Relaxed point defects in NiO (Fm-3m)

Each is one defect in a periodic cell, named by the atoms that it adds and removes. Nearby atoms may have rearranged, and its site needn't be the most stable one. Unless it was free, the lattice is the bulk crystal's, which may come from another functional.

One Ni vacancy (Ni47O48), relaxed in r2SCAN+U:
95
Lattice="-4.1859 -4.1859 -8.3719 8.3719 -4.1859 4.1859 8.3851 -10.4517 14.6376" pbc="T T T"
Ni -2.141 -4.186 -6.327
O -0.001 -6.278 -4.19
Ni 2.142 -6.328 -4.186
Ni 0 -4.186 -4.185
Ni -2.093 -2.093 -4.186
O 0.005 -8.365 -2.094
Ni 2.13 -8.369 -2.13
Ni 0.009 -6.28 -2.106
O 2.1 -6.282 -2.1
Ni 4.186 -6.328 -2.143
O 0.004 -4.188 -2.095
Ni 2.093 -4.186 -2.093
O 4.185 -8.373 -1.952
Ni 0 -2.044 -2.043
O 4.192 -10.46 -0.006
Ni 6.279 -10.452 -0.01
O 2.094 -8.366 -0.005
Ni 4.191 -8.366 0.018
O 6.282 -8.368 0.001
Ni 2.105 -6.279 -0.01
O 4.19 -6.279 0.001
O 2.096 -4.187 -0.004
Ni 4.185 -4.186 -0.001
Ni 2.044 -2.044 0
Ni 6.283 -12.554 2.094
O 2.091 -10.46 2.086
Ni 4.196 -10.461 2.086
O 6.285 -10.459 2.088
Ni 2.097 -8.362 2.087
O 4.193 -8.364 2.075
Ni 6.293 -8.363 2.093
O 2.098 -6.272 2.088
Ni 4.196 -6.265 2.092
O 6.286 -6.273 2.096
Ni 2.094 -4.175 2.08
O 4.185 -4.182 2.09
Ni 6.327 -4.186 2.141
O 2.09 -2.086 2.086
Ni 4.186 -2.093 2.093
Ni 4.196 -12.584 4.212
O 6.286 -12.55 4.18
Ni 8.374 -12.557 4.183
O 4.192 -10.459 4.174
Ni 6.279 -10.463 4.182
O 8.379 -10.45 4.177
Ni 4.193 -8.365 4.179
O 6.28 -8.366 4.181
Ni 8.377 -8.391 4.181
O 8.372 -6.419 4.187
O 4.193 -6.276 4.18
Ni 6.318 -6.241 4.183
Ni 4.167 -4.181 4.181
O 6.14 -4.187 4.187
Ni 8.375 -6.24 6.239
O 6.432 -14.637 6.265
Ni 8.404 -14.643 6.271
Ni 6.253 -12.582 6.269
O 8.378 -12.548 6.272
O 4.199 -12.405 6.265
O 6.291 -10.457 6.271
Ni 8.378 -10.458 6.272
Ni 4.194 -10.432 6.271
O 4.192 -8.374 6.275
Ni 6.292 -8.361 6.27
O 8.379 -8.365 6.277
Ni 4.197 -6.267 6.269
O 6.285 -6.273 6.271
O 10.481 -16.738 8.365
O 8.386 -14.641 8.362
Ni 10.477 -14.648 8.372
O 6.285 -12.551 8.356
Ni 8.375 -12.559 8.359
O 10.473 -12.552 8.364
Ni 6.278 -10.461 8.358
O 8.378 -10.46 8.377
Ni 10.474 -10.462 8.365
O 6.286 -8.364 8.364
Ni 8.375 -8.363 8.365
O 10.48 -8.364 8.365
Ni 6.289 -6.27 8.358
Ni 8.38 -10.458 10.433
O 10.475 -14.636 10.456
O 8.381 -12.545 10.451
Ni 10.466 -12.544 10.462
O 6.289 -10.456 10.451
O 10.478 -10.457 10.457
Ni 6.292 -8.372 10.461
O 8.379 -8.364 10.458
O 8.386 -10.451 12.404
O 12.567 -14.636 12.547
O 12.566 -10.459 12.545
O 10.471 -12.541 12.552
Ni 12.562 -12.544 12.557
Ni 10.441 -10.454 12.582
O 12.572 -12.546 14.641
